Relaxed surfaces of Ba5Ta2W2O13 (Cmcm)

Miller indices refer to the conventional cell with roughly a = 5.8 Å, b = 38.2 Å, c = 5.8 Å. A slab's termination, or an adsorbate's site, needn't be the most stable one. Unless it was free, the lattice is the bulk crystal's, which may come from another functional.

A (010) slab (20 Ba, 52 O, 8 Ta and 8 W atoms), relaxed in r2SCAN:
88
Lattice="8.1661 0 0 0.0004 8.1648 0 0 0 32.2657" pbc="T T F"
O 7.147 1.018 7.945
O 3.065 5.101 7.945
O 3.065 1.018 7.996
Ba 1.023 3.059 7.999
Ba 5.107 3.058 7.999
O 7.149 5.1 7.996
Ba 1.024 7.141 7.999
Ba 5.106 7.141 7.999
O 1.053 1.018 9.974
Ta 3.065 1.018 9.964
O 5.077 1.018 9.975
W 7.148 1.018 9.964
O 3.065 3.026 9.97
O 7.148 3.092 9.969
O 0.994 5.1 9.975
W 3.065 5.1 9.964
O 5.136 5.1 9.974
Ta 7.148 5.1 9.964
O 7.148 7.109 9.97
O 3.065 7.174 9.969
O 3.065 1.017 12.012
O 7.148 5.1 12.012
O 7.148 1.017 12.083
Ba 1.023 3.059 12.053
Ba 5.107 3.059 12.052
O 3.065 5.1 12.083
Ba 1.024 7.141 12.052
Ba 5.107 7.141 12.053
O 0.998 1.017 14.088
W 3.065 1.017 14.086
O 5.132 1.017 14.088
Ta 7.148 1.017 14.085
O 7.148 3.029 14.09
O 3.065 3.088 14.09
O 1.049 5.1 14.088
Ta 3.065 5.1 14.085
O 5.081 5.1 14.088
W 7.148 5.1 14.086
O 3.065 7.112 14.09
O 7.148 7.17 14.09
O 7.148 1.017 16.109
Ba 1.024 3.058 16.133
Ba 5.107 3.058 16.133
O 3.065 5.1 16.109
Ba 1.024 7.141 16.133
Ba 5.107 7.141 16.133
O 3.065 1.017 16.157
O 7.148 5.099 16.157
O 1.049 1.017 18.178
Ta 3.065 1.017 18.181
O 5.081 1.017 18.178
W 7.148 1.017 18.18
O 3.065 3.029 18.176
O 7.149 3.087 18.176
O 0.998 5.099 18.178
W 3.066 5.099 18.18
O 5.133 5.099 18.178
Ta 7.149 5.099 18.181
O 7.149 7.111 18.176
O 3.066 7.17 18.176
O 3.065 1.017 20.182
Ba 1.024 3.058 20.214
Ba 5.107 3.058 20.213
O 7.149 5.099 20.182
Ba 1.024 7.14 20.213
Ba 5.107 7.14 20.214
O 7.149 1.017 20.254
O 3.066 5.099 20.254
O 0.994 1.017 22.292
W 3.065 1.017 22.301
O 5.137 1.017 22.291
Ta 7.148 1.016 22.302
O 7.149 3.025 22.296
O 3.066 3.09 22.296
O 1.054 5.099 22.291
Ta 3.066 5.099 22.302
O 5.078 5.099 22.292
W 7.149 5.099 22.301
O 3.066 7.107 22.296
O 7.149 7.173 22.296
O 3.066 1.016 24.321
O 7.148 1.016 24.269
Ba 1.024 3.058 24.267
Ba 5.108 3.058 24.267
O 3.065 5.099 24.269
O 7.149 5.098 24.321
Ba 1.025 7.14 24.267
Ba 5.107 7.141 24.267
